Relaxed structures: Pnma YCrO3(110) on Pnma BaCO3(100)

1 cell of YCrO3(110) on 1 of BaCO3(100), with [001] along [010]; the film is strained by +1.8% and −4.5% in the plane and +0.8% along its normal. The learned potential PET-MAD placed the film on the substrate, for up to three pairs of terminations. DFT then relaxed up to 6 Å on each side of the interface, with the rest of the substrate held and the rest of the film rigid, and the same atoms of each slab alone.

The interface (12 Ba, 12 C, 18 Cr, 90 O and 18 Y atoms), relaxed in r2SCAN+rVV10:
150
Lattice="5.3228 0 0 0 8.9186 0 0 0 53.76" pbc="T T F"
C 1.335 2.238 7.447
O 0.221 1.583 7.466
O 2.446 1.579 7.491
O 1.337 3.523 7.461
Ba 3.994 3.58 8.313
Ba 1.326 8.274 8.414
O 2.872 6.088 9.282
O 5.106 6.087 9.293
C 3.989 6.724 9.31
O 3.99 8.019 9.301
O 1.331 0.887 10.544
C 1.332 2.182 10.499
O 0.215 2.82 10.502
O 2.448 2.82 10.507
Ba 1.333 5.201 11.424
Ba 3.991 0.742 11.527
O 3.992 5.343 12.478
C 3.992 6.636 12.527
O 2.871 7.284 12.528
O 5.113 7.284 12.528
O 0.21 1.635 13.584
O 2.452 1.635 13.584
C 1.331 2.283 13.585
O 1.331 3.576 13.634
Ba 3.992 3.711 14.649
Ba 1.331 8.171 14.598
O 3.992 8.036 15.613
O 2.871 6.094 15.663
O 5.113 6.094 15.663
C 3.992 6.742 15.662
C 1.331 2.176 16.72
O 0.21 2.825 16.72
O 2.452 2.825 16.72
O 1.331 0.883 16.769
Ba 1.331 5.207 17.734
Ba 3.992 0.748 17.785
O 3.992 5.343 18.749
C 3.992 6.636 18.798
O 2.871 7.284 18.799
O 5.113 7.284 18.799
O 0.21 1.635 19.855
O 2.452 1.635 19.855
C 1.331 2.283 19.856
O 1.331 3.571 19.931
Ba 1.337 8.171 20.869
Ba 3.996 3.703 20.962
O 5.078 6.067 21.9
O 3.985 8.012 21.907
C 3.97 6.726 21.976
O 2.852 6.091 22.077
O 1.562 1.108 22.753
O 0.243 2.898 22.997
C 1.351 2.276 23.21
O 2.259 2.853 23.958
Ba 4.173 0.644 24.176
Ba 1.101 5.403 24.209
O 4.513 7.087 25.156
O 3.864 4.973 25.493
O 2.077 0.337 25.591
C 3.7 6.254 25.665
O 4.869 2.144 26.275
Y 1.772 2.409 26.288
O 2.618 6.626 26.265
O 1.024 4.483 26.532
Cr 4.643 3.978 27.202
Cr 2.076 8.3 27.163
O 3.035 3.067 27.943
O 1.498 0.961 28.226
Y 4.613 1.201 28.31
O 4.151 5.471 28.252
Y 1.939 5.278 28.438
O 1.028 7.29 28.426
O 3.541 8.213 28.365
O 0.308 3.31 28.781
Cr 4.664 6.919 29.364
Cr 1.954 2.495 29.472
O 3.52 1.582 30.166
Y 2.039 8.553 30.244
O 2.487 4.071 30.374
O 0.373 5.748 30.564
O 3.082 6.642 30.581
O 5.171 8.367 30.613
Y 4.662 3.82 30.817
O 0.886 1.871 30.987
Cr 1.961 5.423 31.649
Cr 4.606 0.958 31.682
O 2.979 0.041 32.302
Y 4.542 7.082 32.49
O 4.042 2.521 32.622
O 0.906 4.171 32.762
O 3.569 5.115 32.786
O 1.381 6.764 32.932
Y 1.881 2.205 33.062
O 0.317 0.326 33.249
Cr 4.616 3.863 33.897
Cr 1.953 8.321 33.898
O 3.589 7.397 34.546
Y 2.027 5.518 34.734
O 2.526 0.957 34.865
O 0.34 2.609 35.005
O 3.001 3.551 35.031
O 5.187 5.203 35.175
Y 4.688 0.642 35.305
O 0.928 7.683 35.494
Cr 1.953 2.299 36.141
Cr 4.615 6.76 36.142
O 2.979 5.834 36.79
Y 4.542 3.957 36.978
O 4.042 8.313 37.111
O 0.906 1.045 37.25
O 3.569 1.989 37.275
O 1.381 3.638 37.42
Y 1.881 7.997 37.551
O 0.317 6.118 37.737
Cr 4.616 0.737 38.386
Cr 1.953 5.195 38.387
O 3.589 4.271 39.035
Y 2.027 2.392 39.222
O 2.526 6.75 39.354
O 3.001 0.426 39.519
O 0.34 8.402 39.493
O 5.187 2.077 39.664
Y 4.688 6.434 39.794
O 0.928 4.557 39.982
Cr 4.615 3.634 40.631
Cr 1.953 8.092 40.63
O 3.013 2.688 41.237
Y 4.549 0.785 41.436
O 4.055 5.194 41.606
O 0.855 6.875 41.77
O 3.546 7.752 41.782
O 1.392 0.53 41.87
Y 1.876 4.915 41.99
O 0.366 2.989 42.198
Cr 2.013 2.088 42.801
Cr 4.561 6.502 43.016
O 3.624 1.136 43.467
Y 1.897 8.208 43.717
O 2.669 3.625 43.793
O 0.334 5.176 43.912
O 2.862 6.226 43.978
Y 4.789 3.162 44.266
O 5.155 7.842 44.287
O 1.017 1.497 44.401
Cr 1.909 4.989 44.931
Cr 4.285 0.299 45.1
O 2.636 8.668 45.78
O 4.286 1.881 46.122
Y 2.013 1.83 46.273
O 1.493 3.935 46.296

The strained slab of Pnma YCrO3(110) alone (18 Cr, 54 O and 18 Y atoms), relaxed in r2SCAN+rVV10:
90
Lattice="5.3228 0 0 0 8.9186 0 0 0 33.6" pbc="T T F"
O 2.889 0.748 6.82
Y 1.915 2.717 6.777
O 5.143 2.525 6.869
O 1.187 4.779 7.256
Cr 4.86 4.152 7.938
Cr 2.103 8.505 7.98
Y 4.472 1.318 8.64
O 3.072 3.158 8.564
O 4.111 5.657 8.764
O 1.361 0.985 8.988
O 1.037 7.33 9.093
O 3.549 8.268 9.09
Y 1.993 5.351 9.254
O 0.347 3.407 9.476
Cr 4.688 6.968 10.037
Cr 1.981 2.511 10.122
O 3.59 1.585 10.745
Y 2.033 8.597 10.95
O 2.546 4.056 11.079
O 0.392 5.731 11.205
O 3.075 6.643 11.233
O 5.201 8.318 11.369
Y 4.705 3.784 11.521
O 0.94 1.875 11.669
Cr 4.63 0.957 12.327
Cr 1.982 5.424 12.333
O 2.998 0.041 12.981
Y 4.562 7.082 13.169
O 4.062 2.52 13.301
O 0.926 4.171 13.441
O 3.588 5.115 13.465
O 1.4 6.764 13.611
Y 1.901 2.204 13.741
O 0.336 0.325 13.928
Cr 4.636 3.863 14.576
Cr 1.972 8.321 14.577
O 3.609 7.397 15.225
Y 2.047 5.518 15.413
O 2.546 0.957 15.544
O 0.36 2.609 15.684
O 3.021 3.551 15.71
O 5.207 5.203 15.854
Y 4.707 0.641 15.984
O 0.947 7.683 16.173
Cr 1.972 2.299 16.82
Cr 4.634 6.759 16.821
O 2.998 5.833 17.469
Y 4.562 3.956 17.657
O 4.062 8.313 17.789
O 0.926 1.045 17.929
O 3.588 1.989 17.953
O 1.4 3.638 18.099
Y 1.901 7.997 18.23
O 0.336 6.118 18.416
Cr 4.636 0.737 19.064
Cr 1.972 5.195 19.066
O 3.609 4.271 19.713
Y 2.047 2.392 19.901
O 2.546 6.75 20.033
O 3.021 0.425 20.198
O 0.36 8.402 20.172
O 5.207 2.077 20.343
Y 4.707 6.434 20.473
O 0.947 4.557 20.661
Cr 4.634 3.634 21.31
Cr 1.972 8.091 21.309
O 3.033 2.688 21.915
Y 4.568 0.785 22.115
O 4.074 5.194 22.285
O 0.874 6.875 22.448
O 1.411 0.53 22.549
O 3.566 7.752 22.461
Y 1.895 4.914 22.669
O 0.385 2.988 22.877
Cr 2.032 2.087 23.48
Cr 4.58 6.501 23.695
O 3.644 1.136 24.146
Y 1.916 8.207 24.396
O 2.689 3.625 24.472
O 0.353 5.175 24.591
O 2.882 6.226 24.657
Y 4.809 3.162 24.945
O 5.175 7.842 24.966
O 1.037 1.497 25.079
Cr 1.929 4.988 25.61
Cr 4.305 0.299 25.779
O 2.656 8.668 26.459
O 4.306 1.881 26.8
Y 2.032 1.829 26.951
O 1.512 3.935 26.975

The interface (12 Ba, 12 C, 18 Cr, 90 O and 18 Y atoms), relaxed in r2SCAN+rVV10:
150
Lattice="5.3228 0 0 0 8.9186 0 0 0 53.76" pbc="T T F"
O 0.221 1.583 7.421
O 2.446 1.579 7.446
C 1.335 2.238 7.402
O 1.337 3.523 7.416
Ba 3.994 3.58 8.268
Ba 1.326 8.274 8.369
O 2.872 6.088 9.237
O 5.106 6.087 9.248
C 3.989 6.724 9.265
O 3.99 8.019 9.256
O 1.331 0.887 10.5
C 1.332 2.182 10.454
O 0.215 2.82 10.457
O 2.448 2.82 10.462
Ba 1.333 5.201 11.379
Ba 3.991 0.742 11.482
O 3.992 5.343 12.433
C 3.992 6.636 12.482
O 2.871 7.284 12.483
O 5.113 7.284 12.483
O 0.21 1.635 13.539
O 2.452 1.635 13.539
C 1.331 2.283 13.54
O 1.331 3.576 13.589
Ba 3.992 3.711 14.604
Ba 1.331 8.171 14.553
O 2.871 6.094 15.618
O 5.113 6.094 15.618
C 3.992 6.742 15.618
O 3.992 8.036 15.569
O 1.331 0.883 16.725
C 1.331 2.176 16.675
O 0.21 2.825 16.675
O 2.452 2.825 16.675
Ba 3.992 0.748 17.74
Ba 1.331 5.207 17.689
O 3.992 5.343 18.704
C 3.992 6.636 18.753
O 2.871 7.284 18.754
O 5.113 7.284 18.754
O 0.21 1.635 19.81
O 2.452 1.635 19.81
C 1.331 2.283 19.811
O 1.331 3.57 19.871
Ba 1.351 8.166 20.824
Ba 3.998 3.718 20.892
O 4.018 7.998 21.698
O 2.909 6.061 21.778
C 4.013 6.721 21.866
O 5.123 6.093 22.074
O 1.301 0.979 22.94
O 2.41 2.91 22.864
C 1.365 2.239 23.183
O 0.35 2.844 23.745
Ba 4.048 0.674 23.923
Ba 1.529 5.254 24.108
O 3.23 7.205 24.54
C 4.09 6.615 25.235
O 4.041 5.331 25.453
O 3.142 2.155 25.725
O 5.102 7.244 25.772
O 0.639 0.944 26.272
Y 5.088 2.876 26.435
O 1.162 4.702 26.545
Cr 2.286 1.417 27.183
Cr 5.042 5.761 27.255
O 3.512 6.791 27.877
Y 5.062 8.594 27.97
O 4.412 4.224 28.142
O 4.007 1.644 28.286
O 1.369 2.586 28.37
O 1.852 0.024 28.466
Y 2.272 4.635 28.522
O 0.79 6.474 28.71
Cr 5.053 2.903 29.444
Cr 2.462 7.386 29.4
O 4.072 8.316 30.069
Y 2.483 1.258 30.259
O 2.99 5.809 30.375
O 0.811 4.178 30.497
O 3.49 3.217 30.58
O 0.327 1.58 30.704
Y 5.145 6.149 30.822
O 1.386 8.002 31.005
Cr 5.075 0.015 31.664
Cr 2.417 4.472 31.652
O 3.433 0.932 32.308
Y 4.996 2.809 32.496
O 4.496 7.371 32.628
O 4.023 4.776 32.792
O 1.36 5.72 32.768
O 1.835 3.127 32.938
Y 2.335 7.687 33.069
O 0.771 0.647 33.255
Cr 2.406 1.571 33.905
Cr 5.07 6.029 33.903
O 4.043 2.495 34.552
Y 2.481 4.374 34.74
O 2.98 0.016 34.872
O 3.455 6.34 35.037
O 0.794 7.283 35.011
O 0.319 4.689 35.181
Y 5.141 0.332 35.311
O 1.382 2.209 35.5
Cr 5.069 3.132 36.148
Cr 2.406 7.593 36.148
O 3.433 4.058 36.797
Y 4.996 5.935 36.985
O 4.496 1.578 37.117
O 4.023 7.902 37.281
O 1.36 8.846 37.257
O 1.835 6.253 37.427
Y 2.335 1.894 37.557
O 0.771 3.773 37.744
Cr 5.07 0.236 38.392
Cr 2.406 4.696 38.393
O 4.043 5.621 39.041
Y 2.481 7.5 39.229
O 2.98 3.142 39.36
O 3.455 0.547 39.526
O 0.794 1.49 39.5
O 0.319 7.815 39.67
Y 5.141 3.457 39.8
O 1.382 5.335 39.989
Cr 2.406 1.8 40.636
Cr 5.069 6.258 40.637
O 3.426 7.216 41.296
Y 4.985 0.137 41.458
O 1.343 3.091 41.641
O 4.495 4.721 41.589
O 4.036 2.1 41.787
O 1.822 0.523 42.037
Y 2.333 5.03 42.046
O 0.754 6.936 42.204
Cr 5.151 3.375 42.828
Cr 2.331 7.846 42.917
O 4.008 8.729 43.563
Y 2.665 1.717 43.926
O 3.546 3.689 43.931
O 0.835 4.668 43.919
O 2.887 6.306 43.859
O 0.531 2.098 44.125
Y 5.082 6.558 44.241
O 1.214 8.3 44.688
Cr 5.169 0.546 44.908
Cr 2.643 4.905 45.168
O 3.983 1.479 45.871
Y 5.165 3.488 45.884
O 4.276 5.452 45.962
O 1.869 3.79 46.344

The strained slab of Pnma YCrO3(110) alone (18 Cr, 54 O and 18 Y atoms), relaxed in r2SCAN+rVV10:
90
Lattice="5.3228 0 0 0 8.9186 0 0 0 33.6" pbc="T T F"
O 3.073 2.514 6.549
O 0.664 0.891 7.012
Y 5.114 2.833 7.005
O 1.006 4.804 7.117
Cr 2.318 1.462 7.824
Cr 5.104 5.804 7.997
O 3.609 6.939 8.459
O 4.4 4.28 8.742
Y 5.115 8.719 8.748
O 4.032 1.714 8.984
O 1.381 2.644 9.001
Y 2.271 4.659 9.06
O 1.923 0.077 9.171
O 0.846 6.539 9.353
Cr 2.531 7.432 10.043
Cr 5.08 2.969 10.082
O 4.103 8.348 10.77
Y 2.526 1.324 10.921
O 3.059 5.813 10.95
O 0.862 4.236 11.126
O 0.362 1.63 11.334
O 3.55 3.264 11.255
Y 5.193 6.192 11.493
O 1.432 8.031 11.656
Cr 5.127 0.068 12.323
Cr 2.472 4.525 12.279
O 3.487 0.989 12.958
Y 5.051 2.866 13.146
O 4.55 7.428 13.278
O 4.077 4.833 13.442
O 1.414 5.777 13.418
O 1.889 3.184 13.588
Y 2.389 7.744 13.718
O 0.825 0.704 13.905
Cr 2.461 1.627 14.554
Cr 5.125 6.085 14.553
O 4.097 2.551 15.202
Y 2.535 4.431 15.39
O 3.035 0.073 15.521
O 3.509 6.397 15.687
O 0.849 7.339 15.661
O 0.373 4.745 15.831
Y 5.196 0.388 15.961
O 1.436 2.265 16.15
Cr 5.123 3.189 16.798
Cr 2.461 7.649 16.797
O 3.487 4.115 17.446
Y 5.051 5.992 17.634
O 4.55 1.635 17.767
O 4.077 7.959 17.931
O 1.414 8.903 17.906
O 1.889 6.31 18.076
Y 2.389 1.951 18.207
O 0.825 3.83 18.393
Cr 5.125 0.293 19.041
Cr 2.461 4.753 19.043
O 4.097 5.677 19.691
Y 2.535 7.556 19.878
O 3.035 3.199 20.01
O 0.849 1.547 20.149
O 3.509 0.604 20.175
O 0.373 7.871 20.32
Y 5.196 3.514 20.45
O 1.436 5.391 20.638
Cr 2.461 1.857 21.286
Cr 5.123 6.315 21.287
O 3.48 7.273 21.946
Y 5.039 0.193 22.107
O 4.549 4.777 22.239
O 1.398 3.148 22.291
O 4.091 2.157 22.437
O 1.876 0.579 22.687
Y 2.387 5.086 22.695
O 0.809 6.992 22.853
Cr 5.205 3.432 23.477
Cr 2.386 7.902 23.566
O 4.062 8.785 24.213
O 2.942 6.362 24.509
Y 2.719 1.774 24.576
O 3.6 3.745 24.58
O 0.889 4.725 24.569
O 0.585 2.155 24.775
Y 5.137 6.614 24.891
O 1.268 8.357 25.338
Cr 5.224 0.602 25.558
Cr 2.697 4.962 25.818
O 4.038 1.536 26.521
Y 5.22 3.545 26.534
O 4.331 5.509 26.612
O 1.923 3.847 26.994
